Relaxed structures: Fm-3m MgO(100) on P63/m Si3N4(10-10)

5 cells of MgO(100) on 2 of Si3N4(10-10), with [011] along [0001]; the film is strained by +2.7% and −1.9% in the plane and +0.0% along its normal. The learned potential PET-MAD placed the film on the substrate, for up to three pairs of terminations. DFT then relaxed up to 6 Å on each side of the interface, with the rest of the substrate held and the rest of the film rigid, and the same atoms of each slab alone.

The interface (45 Mg, 48 N, 45 O and 36 Si atoms), relaxed in r2SCAN+rVV10:
174
Lattice="2.9027 0 0 0 15.1942 0 0 0 50.4" pbc="T T F"
N 2.179 3.792 6.793
N 2.179 11.389 6.793
N 2.175 6.566 6.912
N 2.175 14.164 6.912
Si 0.724 7.366 6.973
Si 0.724 14.963 6.973
N 0.725 1.39 7.095
N 0.725 8.987 7.095
Si 2.177 2.332 7.5
Si 2.177 9.929 7.5
Si 2.178 5.009 7.867
Si 2.178 12.606 7.867
N 0.726 5.274 8.822
N 0.726 12.871 8.822
N 2.177 2.349 9.256
N 2.177 9.946 9.256
Si 0.726 2.409 10.199
Si 0.726 10.006 10.199
Si 0.724 5.399 10.559
Si 0.724 12.996 10.559
N 2.175 6.233 11.001
N 2.175 13.831 11.001
N 0.725 1.015 11.217
N 0.725 3.803 11.223
N 0.725 8.612 11.217
N 0.725 11.4 11.223
Si 2.177 0.215 11.71
Si 2.177 7.812 11.71
Si 0.726 3.583 12.946
Si 0.726 11.18 12.946
N 2.177 0 13.424
N 2.177 2.776 13.445
N 2.177 7.597 13.424
N 2.177 10.373 13.445
N 0.726 5.169 13.646
N 0.726 12.766 13.646
Si 2.177 6.005 14.095
Si 2.177 13.602 14.095
Si 2.177 1.377 14.468
Si 2.177 8.974 14.468
N 0.726 1.406 15.416
N 0.726 9.003 15.416
N 2.177 6.191 15.818
N 2.177 13.788 15.818
Si 0.726 6.22 16.767
Si 0.726 13.817 16.767
Si 0.726 1.592 17.14
Si 0.726 9.189 17.14
N 2.177 2.428 17.589
N 2.177 10.025 17.589
N 0.726 0 17.81
N 0.726 4.821 17.79
N 0.726 7.597 17.81
N 0.726 12.418 17.79
Si 2.177 4.014 18.289
Si 2.177 11.611 18.289
Si 0.726 7.382 19.525
Si 0.726 14.979 19.525
N 2.177 3.786 19.979
N 2.177 6.569 19.983
N 2.177 11.383 20.042
N 2.177 14.173 20.023
N 0.726 1.373 20.188
N 0.726 8.947 20.297
Si 2.177 2.195 20.629
Si 2.177 9.79 20.774
Si 2.177 5.174 20.98
Si 2.177 12.786 21.072
N 0.726 5.212 21.904
N 0.726 12.854 22.026
N 2.177 2.368 22.34
N 2.178 9.917 22.535
Si 0.726 2.541 23.268
Si 0.726 10.126 23.52
Si 0.726 5.332 23.609
Si 0.726 13.002 23.774
N 2.177 6.223 24.038
N 2.177 13.954 24.203
N 0.726 3.837 24.319
N 0.726 1.208 24.43
N 0.726 11.486 24.486
N 0.726 8.623 24.652
Si 2.178 0.356 24.823
Si 2.178 7.699 24.845
Mg 0.727 2.906 26.118
O 2.178 0.445 26.49
O 2.178 7.18 26.509
Mg 0.727 11.511 26.591
O 2.178 4.07 26.891
Mg 0.727 5.498 26.853
Mg 0.727 8.786 26.983
O 2.178 10.071 27.043
Mg 0.727 14.264 27.041
O 2.178 12.924 27.061
Mg 2.178 3.876 28.916
O 0.727 5.561 28.898
Mg 2.178 0.923 29
O 0.727 2.398 28.968
O 0.727 8.466 29.008
O 0.727 14.617 29.016
Mg 2.178 7.028 29.107
Mg 2.178 10.122 29.057
Mg 2.178 12.959 29.07
O 0.727 11.53 29.184
O 2.178 0.926 31.118
Mg 0.727 2.421 31.096
O 2.178 3.965 31.065
Mg 0.727 5.453 31.111
O 2.178 6.972 31.128
Mg 0.727 8.527 31.146
Mg 0.727 14.589 31.12
O 2.178 9.994 31.162
Mg 0.727 11.551 31.172
O 2.178 13.087 31.159
Mg 2.178 0.911 33.226
O 0.727 2.43 33.226
Mg 2.178 3.95 33.226
O 0.727 5.469 33.226
Mg 2.178 6.989 33.226
O 0.727 8.508 33.226
Mg 2.178 10.027 33.226
O 0.727 11.547 33.226
Mg 2.178 13.066 33.226
O 0.727 14.586 33.226
O 2.178 0.911 35.317
Mg 0.727 2.43 35.317
O 2.178 3.95 35.317
Mg 0.727 5.469 35.317
O 2.178 6.989 35.317
Mg 0.727 8.508 35.317
O 2.178 10.027 35.317
Mg 0.727 11.547 35.317
O 2.178 13.066 35.317
Mg 0.727 14.586 35.317
Mg 2.178 0.911 37.409
O 0.727 2.43 37.409
Mg 2.178 3.95 37.409
O 0.727 5.469 37.409
Mg 2.178 6.989 37.409
O 0.727 8.508 37.409
Mg 2.178 10.027 37.409
O 0.727 11.547 37.409
Mg 2.178 13.066 37.409
O 0.727 14.586 37.409
O 2.176 0.91 39.485
Mg 0.725 2.43 39.502
O 2.176 3.949 39.485
Mg 0.725 5.469 39.502
O 2.176 6.988 39.485
Mg 0.725 8.508 39.502
O 2.176 10.027 39.485
Mg 0.725 11.546 39.502
O 2.176 13.066 39.485
Mg 0.725 14.585 39.502
Mg 2.176 0.911 41.592
O 0.724 2.43 41.573
Mg 2.176 3.95 41.592
O 0.724 5.468 41.573
Mg 2.176 6.988 41.592
O 0.724 8.507 41.573
Mg 2.176 10.027 41.592
O 0.724 11.546 41.573
Mg 2.176 13.066 41.592
O 0.724 14.585 41.573
O 2.176 0.91 43.691
Mg 0.724 2.43 43.674
O 2.176 3.949 43.691
Mg 0.724 5.469 43.674
O 2.176 6.988 43.691
Mg 0.724 8.508 43.674
O 2.176 10.027 43.691
Mg 0.724 11.546 43.674
O 2.176 13.066 43.691
Mg 0.724 14.585 43.674

The strained slab of Fm-3m MgO(100) alone (45 Mg and 45 O atoms), relaxed in r2SCAN+rVV10:
90
Lattice="2.9027 0 0 0 15.1942 0 0 0 30.24" pbc="T T F"
O 2.181 0.91 6.72
O 2.181 3.949 6.72
O 2.181 6.988 6.72
O 2.181 10.027 6.72
O 2.181 13.065 6.72
Mg 0.73 2.429 6.761
Mg 0.73 5.468 6.761
Mg 0.73 8.507 6.761
Mg 0.73 11.546 6.761
Mg 0.73 14.585 6.761
Mg 2.181 0.91 8.835
O 0.73 2.429 8.842
Mg 2.181 3.949 8.835
O 0.73 5.468 8.842
Mg 2.181 6.988 8.835
O 0.73 8.507 8.842
Mg 2.181 10.027 8.835
O 0.73 11.546 8.842
Mg 2.181 13.065 8.835
O 0.73 14.585 8.842
O 2.182 0.91 10.934
Mg 0.73 2.429 10.934
O 2.182 3.949 10.934
Mg 0.73 5.468 10.934
O 2.182 6.988 10.934
Mg 0.73 8.507 10.934
O 2.182 10.027 10.934
Mg 0.73 11.546 10.934
O 2.182 13.065 10.934
Mg 0.73 14.585 10.934
Mg 2.182 0.91 13.029
O 0.73 2.429 13.029
Mg 2.182 3.949 13.029
O 0.73 5.468 13.029
Mg 2.182 6.988 13.029
O 0.73 8.507 13.029
Mg 2.182 10.027 13.029
O 0.73 11.546 13.029
Mg 2.182 13.065 13.029
O 0.73 14.585 13.029
O 2.182 0.91 15.12
Mg 0.73 2.429 15.12
O 2.182 3.949 15.12
Mg 0.73 5.468 15.12
O 2.182 6.988 15.12
Mg 0.73 8.507 15.12
O 2.182 10.027 15.12
Mg 0.73 11.546 15.12
O 2.182 13.065 15.12
Mg 0.73 14.585 15.12
Mg 2.182 0.91 17.212
O 0.73 2.429 17.212
Mg 2.182 3.949 17.212
O 0.73 5.468 17.212
Mg 2.182 6.988 17.212
O 0.73 8.507 17.212
Mg 2.182 10.027 17.212
O 0.73 11.546 17.212
Mg 2.182 13.065 17.212
O 0.73 14.585 17.212
O 2.18 0.909 19.288
Mg 0.728 2.429 19.305
O 2.18 3.948 19.288
Mg 0.728 5.468 19.305
O 2.18 6.987 19.288
Mg 0.728 8.507 19.305
O 2.18 10.026 19.288
Mg 0.728 11.546 19.305
O 2.18 13.065 19.288
Mg 0.728 14.584 19.305
Mg 2.179 0.91 21.395
O 0.727 2.429 21.376
Mg 2.179 3.949 21.395
O 0.727 5.468 21.376
Mg 2.179 6.988 21.395
O 0.727 8.507 21.376
Mg 2.179 10.026 21.395
O 0.727 11.545 21.376
Mg 2.179 13.065 21.395
O 0.727 14.584 21.376
O 2.179 0.91 23.494
Mg 0.728 2.429 23.477
O 2.179 3.948 23.494
Mg 0.728 5.468 23.477
O 2.179 6.987 23.494
Mg 0.728 8.507 23.477
O 2.179 10.026 23.494
Mg 0.728 11.546 23.477
O 2.179 13.065 23.494
Mg 0.728 14.584 23.477
